Relaxed point defects in Nb2OsB2 (P4/mnc)

Each is one defect in a periodic cell, named by the atoms that it adds and removes. Nearby atoms may have rearranged, and its site needn't be the most stable one. Unless it was free, the lattice is the bulk crystal's, which may come from another functional.

One Nb vacancy (B32Nb31Os16), relaxed in r2SCAN:
79
Lattice="-5.899 -5.899 6.8641 -5.899 5.899 6.8641 -23.5959 0 13.7282" pbc="T T T"
Nb -4.038 0.975 3.429
B -5.219 2.285 5.137
B -5.219 -3.564 5.181
B -6.537 -2.272 5.173
Os -5.883 -0.04 5.291
Nb -6.95 -3.893 6.864
Nb -7.826 -1.097 6.864
Nb -9.828 1.082 6.864
Nb -6.975 1.931 6.864
Os -11.822 -0.006 8.375
B -8.167 -5.218 8.574
B -11.131 -3.62 8.584
B -12.46 -2.273 8.585
B -9.516 -0.672 8.584
B -14.089 0.664 8.583
B -8.192 0.663 8.58
B -11.138 2.269 8.569
Os -8.851 -2.945 8.791
Os -8.848 2.948 8.753
Nb -12.786 -4.045 10.307
Nb -10.824 -1.845 10.302
Nb -13.65 -0.973 10.303
Nb -15.836 0.975 10.299
Nb -9.951 0.978 10.304
Nb -12.761 1.859 10.321
Nb -10.811 4.047 10.274
Os -14.747 -2.951 11.84
Os -14.75 2.954 11.801
B -14.091 -5.236 12.012
B -12.46 -2.288 12.025
B -15.411 -0.665 12.02
B -19.977 0.665 12.011
B -14.066 0.681 12.018
B -17.03 2.279 12.008
Os -17.69 0.005 12.222
Os -11.783 0.006 12.224
Nb -18.823 -3.932 13.728
Nb -16.605 -1.976 13.728
Nb -19.676 -1.072 13.728
Nb -13.758 -1.087 13.728
Nb -15.703 1.119 13.728
Nb -21.636 1.203 13.728
Nb -18.79 1.979 13.728
Nb -16.608 3.927 13.728
Os -23.581 0.006 15.233
Os -17.69 0.005 15.234
B -18.376 -2.285 15.443
B -21.318 -0.653 15.424
B -15.411 -0.665 15.436
B -19.977 0.665 15.446
B -22.916 2.335 15.412
B -22.916 -3.614 15.455
B -21.336 5.198 15.451
Os -20.647 -2.957 15.64
Os -20.641 2.96 15.618
Nb -24.584 -4.045 17.15
Nb -24.559 1.859 17.135
Nb -22.622 -1.845 17.155
Nb -25.448 -0.973 17.154
Nb -19.553 -0.983 17.156
Nb -21.749 0.978 17.152
Nb -22.609 4.047 17.183
Os -26.54 -2.939 18.702
Os -26.546 2.942 18.681
B -24.258 -2.273 18.871
B -27.235 -0.701 18.87
B -21.314 -0.672 18.873
B -25.887 0.664 18.873
B -22.936 2.269 18.888
B -24.275 3.614 18.878
B -27.217 5.246 18.896
Os -23.62 -0.006 19.081
Nb -25.644 -1.131 20.592
Nb -27.57 1.027 20.592
Nb -28.376 3.907 20.592
Os -29.479 -0.04 22.165
B -30.133 -2.272 22.284
B -30.156 3.61 22.296
Nb -31.351 -0.983 24.029
